Relaxed structures: Pm-3m YZn(100) on Pnma SrRuO3(101)

5 cells of YZn(100) on 1 of SrRuO3(101), with [02-1] along [010]; the film is strained by −1.2% and −1.2% in the plane and +1.2% along its normal. The learned potential PET-MAD placed the film on the substrate, for up to three pairs of terminations. DFT then relaxed up to 6 Å on each side of the interface, with the rest of the substrate held and the rest of the film rigid, and the same atoms of each slab alone.

The interface (36 O, 12 Ru, 12 Sr, 20 Y and 20 Zn atoms), relaxed in r2SCAN+rVV10:
100
Lattice="7.8481 0 0 0 7.8487 0 0 0 38.4" pbc="T T F"
Sr 5.886 1.972 7.072
Sr 5.886 5.922 7.098
O 4.149 0.164 7.172
O 7.623 0.164 7.172
O 0.225 3.631 7.173
O 3.699 3.631 7.173
Sr 1.962 5.722 7.247
Sr 1.962 1.823 7.273
O 5.886 3.64 8.932
O 4.149 5.834 8.906
O 7.623 5.834 8.906
O 1.962 7.593 8.903
Ru 0 3.873 9.135
Ru 3.924 3.873 9.135
Ru 0 7.797 9.135
Ru 3.924 7.797 9.135
O 1.962 4.105 9.337
O 5.886 0.152 9.366
O 0.225 1.911 9.363
O 3.699 1.911 9.363
Sr 5.886 2.023 11.022
Sr 5.886 5.922 10.996
O 4.149 4.114 11.096
O 7.623 4.114 11.096
O 0.225 7.581 11.097
O 3.699 7.581 11.097
Sr 1.962 1.823 11.171
Sr 1.962 5.774 11.197
O 7.612 1.941 12.817
O 4.156 1.95 12.805
O 1.968 3.707 12.819
O 5.893 7.593 12.847
Ru 0.002 3.898 13.085
Ru 3.93 3.9 13.077
Ru 0.006 7.839 13.076
Ru 3.926 7.846 13.069
O 1.959 0.239 13.236
O 5.886 4.136 13.286
O 0.236 5.872 13.278
O 3.697 5.867 13.269
O 4.096 0.184 14.923
Sr 5.863 6.058 14.924
O 7.678 0.18 14.974
Sr 5.886 2.048 14.978
O 0.2 3.7 14.966
O 3.74 3.709 14.97
Sr 1.981 1.879 15.145
Sr 1.979 5.742 15.066
O 5.877 3.845 17.009
O 0.023 5.899 16.963
O 3.884 5.937 17.04
O 5.843 0.076 17.157
O 1.952 3.941 17.212
O 1.959 0.059 17.281
O 0.051 1.967 17.288
O 3.862 1.958 17.362
Ru 3.924 3.975 17.513
Ru 7.83 3.951 17.514
Ru 7.805 7.841 17.458
Ru 3.928 7.826 17.756
Y 5.93 5.804 18.208
Y 5.88 2.043 18.431
Y 1.868 5.889 18.403
Y 1.953 2.046 18.543
Zn 3.95 4.289 19.968
Zn 7.645 7.74 19.971
Zn 7.743 4.079 20.176
Y 4.206 7.409 20.334
Zn 4.322 2.298 21.212
Zn 1.644 0.974 21.257
Y 6.885 1.741 22.477
Y 2.102 3.554 22.56
Y 5.351 4.887 22.589
Y 0.545 6.48 22.554
Y 3.686 0.279 23.126
Zn 1.356 1.036 24.442
Zn 4.495 2.606 24.442
Zn 7.635 4.176 24.442
Zn 2.926 5.745 24.442
Zn 6.065 7.315 24.442
Y 3.711 0.251 26.239
Y 6.85 1.821 26.239
Y 2.141 3.391 26.239
Y 5.28 4.96 26.239
Y 0.571 6.53 26.239
Zn 1.359 1.037 28.027
Zn 4.499 2.607 28.027
Zn 7.638 4.177 28.027
Zn 2.929 5.747 28.027
Zn 6.068 7.316 28.027
Y 3.71 0.246 29.834
Y 6.849 1.816 29.834
Y 2.14 3.385 29.834
Y 5.279 4.955 29.834
Y 0.571 6.525 29.834
Zn 1.358 1.032 31.48
Zn 4.497 2.602 31.48
Zn 7.636 4.172 31.48
Zn 2.927 5.742 31.48
Zn 6.067 7.311 31.48

The slab of Pnma SrRuO3(101) alone (36 O, 12 Ru and 12 Sr atoms), relaxed in r2SCAN+rVV10:
60
Lattice="7.8481 0 0 0 7.8487 0 0 0 24" pbc="T T F"
Sr 5.886 1.972 6.929
O 4.149 0.164 7.029
O 7.623 0.164 7.029
O 0.225 3.631 7.03
O 3.699 3.631 7.03
Sr 5.886 5.922 6.955
Sr 1.962 1.823 7.13
Sr 1.962 5.722 7.104
O 5.886 3.64 8.789
O 4.149 5.834 8.763
O 7.623 5.834 8.763
O 1.962 7.593 8.761
Ru 0 3.873 8.992
Ru 3.924 3.873 8.992
Ru 0 7.797 8.992
Ru 3.924 7.797 8.992
O 5.886 0.152 9.223
O 0.225 1.911 9.22
O 3.699 1.911 9.22
O 1.962 4.105 9.194
Sr 5.886 2.023 10.879
Sr 5.886 5.922 10.853
Sr 1.962 1.823 11.028
O 4.149 4.114 10.953
O 7.623 4.114 10.953
O 0.225 7.581 10.954
O 3.699 7.581 10.954
Sr 1.962 5.774 11.054
O 1.962 3.719 12.65
O 4.135 1.937 12.654
O 7.637 1.937 12.654
O 5.886 7.58 12.688
Ru 3.933 3.91 12.895
Ru 7.839 3.91 12.895
Ru 0.003 7.808 12.899
Ru 3.921 7.808 12.899
O 1.962 0.205 13.128
O 0.226 5.86 13.149
O 3.698 5.86 13.149
O 5.886 4.117 13.157
O 4.191 0.266 14.833
O 7.581 0.266 14.833
O 0.251 3.617 14.83
O 3.673 3.617 14.83
Sr 5.886 2.057 14.891
Sr 5.886 5.962 14.958
Sr 1.962 1.863 15.062
Sr 1.962 5.801 15.065
O 5.886 3.866 16.587
O 4 5.881 16.575
O 7.773 5.881 16.576
O 1.962 7.757 16.613
Ru 3.964 0.03 16.737
Ru 7.809 0.03 16.737
Ru 0.024 3.884 16.731
Ru 3.9 3.884 16.731
O 5.886 0.062 17.012
O 0.092 1.956 17.013
O 3.833 1.956 17.014
O 1.962 4.034 16.987

The strained slab of Pm-3m YZn(100) alone (20 Y and 20 Zn atoms), relaxed in r2SCAN+rVV10:
40
Lattice="7.8481 0 0 0 7.8487 0 0 0 25.6" pbc="T T F"
Y 3.729 0.288 6.734
Y 6.87 1.858 6.733
Y 2.162 3.429 6.734
Y 5.301 4.998 6.736
Y 0.591 6.567 6.736
Zn 1.375 1.075 8.351
Zn 4.516 2.642 8.351
Zn 7.655 4.211 8.353
Zn 2.945 5.783 8.353
Zn 6.084 7.354 8.352
Y 3.73 0.289 10.181
Y 6.869 1.859 10.181
Y 2.161 3.428 10.18
Y 5.3 4.998 10.181
Y 0.591 6.568 10.18
Zn 1.375 1.074 11.934
Zn 4.515 2.644 11.934
Zn 7.654 4.214 11.934
Zn 2.945 5.783 11.934
Zn 6.084 7.353 11.934
Y 3.73 0.289 13.731
Y 6.869 1.859 13.731
Y 2.16 3.429 13.731
Y 5.3 4.998 13.731
Y 0.591 6.568 13.731
Zn 1.379 1.075 15.519
Zn 4.518 2.645 15.519
Zn 7.657 4.215 15.519
Zn 2.948 5.785 15.519
Zn 6.087 7.354 15.519
Y 3.729 0.284 17.326
Y 6.868 1.854 17.326
Y 2.159 3.424 17.326
Y 5.299 4.993 17.326
Y 0.59 6.563 17.326
Zn 1.377 1.071 18.972
Zn 4.516 2.64 18.972
Zn 7.655 4.21 18.972
Zn 2.946 5.78 18.972
Zn 6.086 7.35 18.972
